Relaxed structures: P-4m2 AlInP2(100) [zincblende (110)] on Fm-3m LaP(100)

5 cells of AlInP2(100) on 6 of LaP(100), with [02-1] along [01-3]; the film is strained by +0.9% and −4.3% in the plane and +0.7% along its normal. The learned potential PET-MAD placed the film on the substrate, for up to three pairs of terminations. DFT then relaxed up to 6 Å on each side of the interface, with the rest of the substrate held and the rest of the film rigid, and the same atoms of each slab alone.

The interface (25 Al, 25 In, 48 La and 98 P atoms), relaxed in r2SCAN+rVV10:
196
Lattice="4.2778 8.5556 0 -8.5556 8.5556 0 0 0 56" pbc="T T F"
P -0.001 0.009 6.952
La -2.137 2.151 7.003
P -4.279 4.287 6.952
P -0.001 4.287 6.952
La -6.415 6.429 7.003
La -2.137 6.429 7.003
La 2.141 6.429 7.003
P -4.279 8.565 6.952
P -0.001 8.565 6.952
La -6.415 10.707 7.003
La -2.137 10.707 7.003
P -4.279 12.843 6.952
La 0.003 0.008 9.947
La -4.275 4.286 9.947
La 0.003 4.286 9.947
P -2.145 6.421 9.914
P 2.133 6.421 9.914
La -4.275 8.564 9.947
La 0.003 8.564 9.947
P -6.423 10.699 9.914
P -2.145 10.699 9.914
P 2.133 10.699 9.914
La -4.275 12.842 9.947
P -2.145 14.977 9.914
P 0 0 12.927
La -2.139 2.139 12.927
P -4.278 4.278 12.927
P 0 4.278 12.927
La -6.417 6.417 12.927
La -2.139 6.417 12.927
La 2.139 6.417 12.927
P -4.278 8.556 12.927
P 0 8.556 12.927
La -6.417 10.694 12.927
La -2.139 10.694 12.927
P -4.278 12.833 12.927
La 0 0 15.952
P -2.139 2.139 15.952
La -4.278 4.278 15.952
La 0 4.278 15.952
P -6.417 6.417 15.952
P -2.139 6.417 15.952
P 2.139 6.417 15.952
La -4.278 8.556 15.952
La 0 8.556 15.952
P -6.417 10.694 15.952
P -2.139 10.694 15.952
La -4.278 12.833 15.952
P 0 0 18.977
La -2.139 2.139 18.977
P -4.278 4.278 18.977
P 0 4.278 18.977
La -6.417 6.417 18.977
La -2.139 6.417 18.977
La 2.139 6.417 18.977
P -4.278 8.556 18.977
P 0 8.556 18.977
La -6.417 10.694 18.977
La -2.139 10.694 18.977
P -4.278 12.833 18.977
La 0 0 22.001
P -2.139 2.139 22.001
La -4.278 4.278 22.001
La 0 4.278 22.001
P -6.417 6.417 22.001
P -2.139 6.417 22.001
P 2.139 6.417 22.001
La -4.278 8.556 22.001
La 0 8.556 22.001
P -6.417 10.694 22.001
P -2.139 10.694 22.001
La -4.278 12.833 22.001
La -2.124 2.131 24.968
P -4.238 4.246 25.033
La -2.098 6.399 25.037
La 2.118 6.413 25.007
P -8.513 8.535 24.96
P -4.243 8.534 24.987
P -0.068 8.572 25.023
La -6.395 10.68 25.04
La -2.187 10.71 25.029
La -2.134 14.943 24.983
P 0.035 4.256 25.059
P -4.343 12.855 25.114
P -6.205 6.239 27.818
P 2.182 10.53 27.815
P 2.064 6.619 27.919
La -4.267 17.026 27.874
La -4.26 8.432 27.966
La 0.006 8.655 28.021
P -2.405 10.844 27.989
La 0.067 12.722 27.951
La 0.034 4.113 28.124
P -1.981 6.364 28.211
P -6.423 10.525 28.198
La -4.313 13.052 28.232
P -3.539 15.508 30.51
In -6.6 9.274 30.586
In -3.032 10.61 30.612
P -1.648 3.521 30.683
P 1.503 4.98 30.66
In -0.97 5.941 30.694
In 2.534 7.223 30.663
P -0.608 10.12 30.73
P -4.253 8.438 30.833
In 0.298 12.319 31.349
P -4.011 12.244 32.416
P 2.024 8.784 32.639
Al -3.023 14.389 32.552
Al -1.151 2.323 32.656
P -7.407 10.464 32.659
Al -6.377 12.556 32.66
P -4.961 5.474 32.787
P -1.447 7.165 32.797
Al -0.258 9.177 32.827
Al -3.757 7.501 32.865
In -3.374 10.988 34.586
P -1.75 3.413 34.702
P 1.714 5.135 34.707
In -0.724 5.699 34.721
In 2.679 7.459 34.685
In -6.783 9.133 34.7
P -3.46 15.377 34.69
P -4.333 8.666 34.804
P -0.945 10.321 34.763
In 0.094 12.584 34.759
Al -1.185 2.312 36.728
P -4.859 5.379 36.727
P -1.436 7.09 36.727
Al -3.752 7.445 36.728
P 1.986 8.801 36.727
Al -0.33 9.156 36.728
P -7.425 10.512 36.727
P -4.003 12.224 36.727
Al -6.319 12.579 36.728
Al -2.897 14.29 36.728
P -1.745 3.442 38.742
P 1.678 5.153 38.742
In -0.757 5.74 38.742
In 2.665 7.451 38.742
P -4.311 8.576 38.742
In -6.746 9.162 38.742
P -0.889 10.287 38.742
In -3.324 10.873 38.742
In 0.099 12.585 38.742
P -3.456 15.42 38.742
Al -1.185 2.312 40.757
P -4.859 5.379 40.756
P -1.436 7.09 40.756
Al -3.752 7.445 40.757
P 1.986 8.801 40.756
Al -0.33 9.156 40.757
P -7.425 10.512 40.756
P -4.003 12.224 40.756
Al -6.319 12.579 40.757
Al -2.897 14.29 40.757
P -1.745 3.442 42.771
P 1.678 5.153 42.771
In -0.757 5.74 42.771
In 2.665 7.451 42.771
P -4.311 8.576 42.771
In -6.746 9.162 42.771
P -0.889 10.287 42.771
In -3.324 10.873 42.771
In 0.099 12.585 42.771
P -3.456 15.42 42.771
Al -1.172 2.298 44.753
P -4.842 5.359 44.816
P -1.419 7.07 44.816
Al -3.739 7.431 44.753
P 2.003 8.781 44.816
Al -0.316 9.143 44.753
P -7.408 10.493 44.816
P -3.986 12.204 44.816
Al -6.305 12.565 44.753
Al -2.883 14.276 44.753
P -1.755 3.466 46.737
P 1.667 5.178 46.737
P -4.321 8.6 46.737
P -0.899 10.311 46.737
P -3.466 15.444 46.737
In -0.766 5.766 46.926
In 2.656 7.477 46.926
In -6.755 9.188 46.926
In -3.333 10.899 46.926
In 0.09 12.61 46.926
Al -1.007 1.974 48.362
Al -3.573 7.108 48.362
Al -0.151 8.819 48.362
Al -6.14 12.241 48.362
Al -2.718 13.952 48.362
P -4.805 5.291 49.074
P -1.383 7.002 49.074
P 2.04 8.713 49.074
P -7.371 10.424 49.074
P -3.949 12.135 49.074

The strained slab of P-4m2 AlInP2(100) [zincblende (110)] alone (25 Al, 25 In and 50 P atoms), relaxed in r2SCAN+rVV10:
100
Lattice="4.2778 8.5556 0 -8.5556 8.5556 0 0 0 32" pbc="T T F"
P -1.649 3.233 6.718
P 1.773 4.944 6.719
P -4.215 8.367 6.718
P -0.793 10.078 6.718
P -3.36 15.211 6.718
In -0.569 5.351 7.311
In 2.854 7.062 7.311
In -6.558 8.774 7.311
In -3.135 10.485 7.311
In 0.287 12.196 7.311
Al -1.177 2.292 8.833
Al -3.743 7.425 8.833
Al -0.321 9.136 8.833
Al -6.31 12.558 8.833
Al -2.888 14.269 8.833
P -4.845 5.35 8.896
P -1.423 7.061 8.896
P 2 8.772 8.896
P -7.412 10.483 8.896
P -3.989 12.194 8.896
P -1.728 3.393 10.899
P 1.694 5.104 10.899
In -0.744 5.702 10.933
In 2.679 7.413 10.933
P -4.295 8.527 10.9
In -6.732 9.124 10.933
P -0.873 10.238 10.9
In -3.31 10.835 10.933
In 0.112 12.546 10.933
P -3.439 15.371 10.899
Al -1.177 2.288 12.928
P -4.85 5.355 12.928
P -1.428 7.066 12.928
Al -3.744 7.421 12.928
P 1.994 8.778 12.928
Al -0.322 9.133 12.928
P -7.417 10.489 12.928
P -3.995 12.2 12.928
Al -6.31 12.555 12.928
Al -2.888 14.266 12.928
P -1.736 3.418 14.943
P 1.686 5.13 14.943
In -0.749 5.716 14.943
In 2.674 7.427 14.943
P -4.303 8.552 14.943
In -6.737 9.138 14.943
P -0.881 10.263 14.943
In -3.315 10.85 14.943
In 0.107 12.561 14.943
P -3.447 15.396 14.943
Al -1.177 2.288 16.958
P -4.85 5.355 16.957
P -1.428 7.066 16.957
Al -3.744 7.421 16.958
P 1.994 8.778 16.957
Al -0.322 9.133 16.958
P -7.417 10.489 16.957
P -3.995 12.2 16.957
Al -6.31 12.555 16.958
Al -2.888 14.266 16.958
P -1.736 3.418 18.972
P 1.686 5.13 18.972
In -0.749 5.716 18.972
In 2.674 7.427 18.972
P -4.303 8.552 18.972
In -6.737 9.138 18.972
P -0.881 10.263 18.972
In -3.315 10.85 18.972
In 0.107 12.561 18.972
P -3.447 15.396 18.972
Al -1.164 2.274 20.954
P -4.833 5.335 21.017
P -1.411 7.047 21.017
Al -3.73 7.408 20.954
P 2.011 8.758 21.017
Al -0.308 9.119 20.954
P -7.4 10.469 21.017
P -3.978 12.18 21.017
Al -6.297 12.541 20.954
Al -2.875 14.252 20.954
P -1.746 3.443 22.937
P 1.676 5.154 22.937
P -4.313 8.576 22.937
P -0.891 10.287 22.937
P -3.457 15.421 22.937
In -0.758 5.742 23.126
In 2.665 7.453 23.126
In -6.747 9.164 23.126
In -3.324 10.875 23.126
In 0.098 12.586 23.126
Al -0.998 1.95 24.563
Al -3.565 7.084 24.563
Al -0.143 8.795 24.563
Al -6.132 12.217 24.563
Al -2.71 13.928 24.563
P -4.796 5.267 25.275
P -1.374 6.978 25.275
P 2.048 8.689 25.275
P -7.363 10.4 25.275
P -3.941 12.111 25.275

The interface (25 Al, 25 In, 48 La and 98 P atoms), relaxed in r2SCAN+rVV10:
196
Lattice="4.2778 8.5556 0 -8.5556 8.5556 0 0 0 56" pbc="T T F"
P -0.001 0.009 7.042
P -4.279 4.287 7.042
P -0.001 4.287 7.042
P -4.279 8.565 7.042
P -0.001 8.565 7.042
P -4.279 12.843 7.042
La -2.137 2.151 7.093
La -6.415 6.429 7.093
La -2.137 6.429 7.093
La 2.141 6.429 7.093
La -6.415 10.707 7.093
La -2.137 10.707 7.093
La 0.003 0.008 10.037
La -4.275 4.286 10.037
La 0.003 4.286 10.037
P -2.145 6.421 10.004
P 2.133 6.421 10.004
La -4.275 8.564 10.037
La 0.003 8.564 10.037
P -6.423 10.699 10.004
P -2.145 10.699 10.004
P 2.133 10.699 10.004
La -4.275 12.842 10.037
P -2.145 14.977 10.004
P 0 0 13.017
La -2.139 2.139 13.017
P -4.278 4.278 13.017
P 0 4.278 13.017
La -6.417 6.417 13.017
La -2.139 6.417 13.017
La 2.139 6.417 13.017
P -4.278 8.556 13.017
P 0 8.556 13.017
La -6.417 10.694 13.017
La -2.139 10.694 13.017
P -4.278 12.833 13.017
La 0 0 16.042
P -2.139 2.139 16.042
La -4.278 4.278 16.042
La 0 4.278 16.042
P -6.417 6.417 16.042
P -2.139 6.417 16.042
P 2.139 6.417 16.042
La -4.278 8.556 16.042
La 0 8.556 16.042
P -6.417 10.694 16.042
P -2.139 10.694 16.042
La -4.278 12.833 16.042
P 0 0 19.067
La -2.139 2.139 19.067
P -4.278 4.278 19.067
P 0 4.278 19.067
La -6.417 6.417 19.067
La -2.139 6.417 19.067
La 2.139 6.417 19.067
P -4.278 8.556 19.067
P 0 8.556 19.067
La -6.417 10.694 19.067
La -2.139 10.694 19.067
P -4.278 12.833 19.067
La 0 0 22.091
P -2.139 2.139 22.091
La -4.278 4.278 22.091
La 0 4.278 22.091
P -6.417 6.417 22.091
P -2.139 6.417 22.091
P 2.139 6.417 22.091
La -4.278 8.556 22.091
La 0 8.556 22.091
P -6.417 10.694 22.091
P -2.139 10.694 22.091
La -4.278 12.833 22.091
La -2.111 2.139 25.017
P -8.472 8.528 25.045
P 0.086 4.24 25.115
La -2.052 6.369 25.089
La 2.161 6.409 25.078
P -4.226 8.486 25.085
P -0.025 8.544 25.131
La -6.346 10.647 25.058
La -2.131 10.7 25.122
La -2.121 14.932 25.085
P -4.25 4.294 25.291
P -4.283 12.82 25.269
P 2.246 10.547 27.834
La -8.498 8.568 27.89
P 2.251 6.629 28.036
La -4.058 8.367 27.977
La 0.164 4.057 28.053
La 0.122 8.614 28.081
La -4.046 4.061 28.225
P -2.285 10.777 28.158
La -4.381 12.848 28.274
P -6.262 10.39 28.447
P -2.098 14.813 28.377
P -1.776 6.273 28.536
P -3.069 15.524 30.275
Al 2.955 6.89 30.423
P 1.806 4.91 30.53
P -1.404 3.489 30.594
Al -6.184 9.186 30.562
P -0.327 10.235 30.604
Al -2.649 10.435 30.566
Al -0.577 5.654 30.704
P -3.965 8.521 30.783
Al 0.793 12.029 31.461
P -3.423 11.813 32.441
In -0.698 2.04 32.547
P 2.7 8.216 32.48
In -2.516 14.153 32.468
In -5.912 12.332 32.597
In 0.301 8.939 32.684
P -6.844 10.023 32.667
P -0.838 6.726 32.753
In -3.252 7.284 32.779
P -4.36 5.044 32.855
P -1.377 3.396 34.615
P 2.065 5.141 34.646
Al 3.161 7.215 34.622
Al -2.843 10.732 34.576
P -3.082 15.399 34.611
Al -3.69 3.783 34.74
Al -0.256 5.471 34.681
P -3.951 8.665 34.727
Al -6.271 8.917 34.671
P -0.523 10.29 34.658
In -0.701 2.099 36.674
P -4.255 4.934 36.673
P -0.833 6.646 36.673
In -3.268 7.232 36.674
P 2.589 8.357 36.673
In 0.155 8.943 36.674
P -6.822 10.068 36.673
P -3.4 11.779 36.673
In -5.834 12.366 36.674
In -2.412 14.077 36.674
P -1.38 3.449 38.688
Al -3.696 3.804 38.688
P 2.042 5.16 38.688
Al -0.274 5.515 38.688
Al 3.148 7.226 38.688
P -3.947 8.582 38.688
Al -6.263 8.937 38.688
P -0.525 10.293 38.688
Al -2.841 10.649 38.688
P -3.092 15.427 38.688
In -0.701 2.099 40.703
P -4.255 4.934 40.703
P -0.833 6.646 40.703
In -3.268 7.232 40.703
P 2.589 8.357 40.703
In 0.155 8.943 40.703
P -6.822 10.068 40.703
P -3.4 11.779 40.703
In -5.834 12.366 40.703
In -2.412 14.077 40.703
P -1.38 3.449 42.717
Al -3.696 3.804 42.718
P 2.042 5.16 42.717
Al -0.274 5.515 42.718
Al 3.148 7.226 42.718
P -3.947 8.582 42.717
Al -6.263 8.937 42.718
P -0.525 10.293 42.717
Al -2.841 10.649 42.718
P -3.092 15.427 42.717
In -0.693 2.08 44.697
P -4.244 4.905 44.748
P -0.822 6.616 44.748
In -3.26 7.213 44.697
P 2.6 8.327 44.748
In 0.162 8.924 44.697
P -6.811 10.038 44.748
P -3.389 11.749 44.748
In -5.827 12.347 44.697
In -2.404 14.058 44.697
P -1.368 3.434 46.738
P 2.054 5.145 46.738
P -3.935 8.568 46.738
P -0.513 10.279 46.738
P -3.08 15.412 46.738
Al -3.685 3.79 46.806
Al -0.263 5.501 46.806
Al 3.159 7.212 46.806
Al -6.252 8.923 46.806
Al -2.829 10.634 46.806
In -0.512 1.716 48.306
In -3.079 6.849 48.306
In 0.343 8.561 48.306
In -5.646 11.983 48.306
In -2.223 13.694 48.306
P -4.164 4.743 48.919
P -0.742 6.454 48.919
P 2.68 8.165 48.919
P -6.731 9.877 48.919
P -3.309 11.588 48.919

The strained slab of P-4m2 AlInP2(100) [zincblende (110)] alone (25 Al, 25 In and 50 P atoms), relaxed in r2SCAN+rVV10:
100
Lattice="4.2778 8.5556 0 -8.5556 8.5556 0 0 0 32" pbc="T T F"
P -1.232 3.282 6.703
P 2.19 4.993 6.703
P -3.799 8.415 6.702
P -0.377 10.127 6.703
P -2.944 15.26 6.703
Al -0.003 5.1 7.427
Al -5.991 8.523 7.427
Al -2.57 10.234 7.427
Al 0.853 11.945 7.427
Al -5.136 15.367 7.427
In -0.619 2.055 8.862
In -3.186 7.188 8.861
In 0.236 8.899 8.862
In -5.753 12.321 8.862
In -2.33 14.033 8.862
P -4.174 4.886 9.052
P -0.751 6.597 9.052
P 2.671 8.308 9.053
P -6.741 10.018 9.052
P -3.318 11.73 9.052
P -1.269 3.354 10.976
Al -3.592 3.722 11.045
P 2.153 5.065 10.975
Al -0.17 5.433 11.045
Al 3.252 7.144 11.045
P -3.836 8.487 10.976
Al -6.158 8.855 11.045
P -0.414 10.199 10.976
Al -2.736 10.566 11.045
P -2.98 15.332 10.976
In -0.609 2.028 13.03
P -4.163 4.864 13.029
P -0.741 6.575 13.029
In -3.175 7.162 13.03
P 2.682 8.286 13.029
In 0.247 8.873 13.03
P -6.729 9.997 13.029
P -3.307 11.709 13.029
In -5.742 12.295 13.03
In -2.32 14.006 13.03
P -1.288 3.379 15.044
Al -3.604 3.734 15.044
P 2.134 5.09 15.044
Al -0.182 5.445 15.044
Al 3.241 7.156 15.044
P -3.855 8.512 15.044
Al -6.17 8.867 15.044
P -0.433 10.223 15.044
Al -2.748 10.578 15.044
P -2.999 15.357 15.044
In -0.609 2.028 17.059
P -4.163 4.864 17.059
P -0.741 6.575 17.059
In -3.175 7.162 17.059
P 2.682 8.286 17.059
In 0.247 8.873 17.059
P -6.729 9.997 17.059
P -3.307 11.709 17.059
In -5.742 12.295 17.059
In -2.32 14.006 17.059
P -1.288 3.379 19.073
Al -3.604 3.734 19.074
P 2.134 5.09 19.073
Al -0.182 5.445 19.074
Al 3.241 7.156 19.074
P -3.855 8.512 19.073
Al -6.17 8.867 19.074
P -0.433 10.223 19.073
Al -2.748 10.578 19.074
P -2.999 15.357 19.073
In -0.601 2.01 21.052
P -4.152 4.835 21.104
P -0.73 6.546 21.104
In -3.168 7.143 21.052
P 2.692 8.257 21.104
In 0.255 8.854 21.052
P -6.719 9.968 21.104
P -3.296 11.679 21.104
In -5.734 12.276 21.052
In -2.312 13.987 21.052
P -1.276 3.364 23.094
P 2.146 5.075 23.094
P -3.843 8.497 23.094
P -0.421 10.208 23.094
P -2.987 15.342 23.094
Al -3.593 3.719 23.162
Al -0.171 5.431 23.162
Al 3.252 7.142 23.162
Al -6.159 8.853 23.162
Al -2.737 10.564 23.162
In -0.42 1.646 24.662
In -2.987 6.779 24.662
In 0.436 8.49 24.662
In -5.553 11.912 24.662
In -2.131 13.623 24.662
P -4.072 4.673 25.275
P -0.65 6.384 25.275
P 2.773 8.095 25.275
P -6.638 9.806 25.275
P -3.216 11.517 25.275
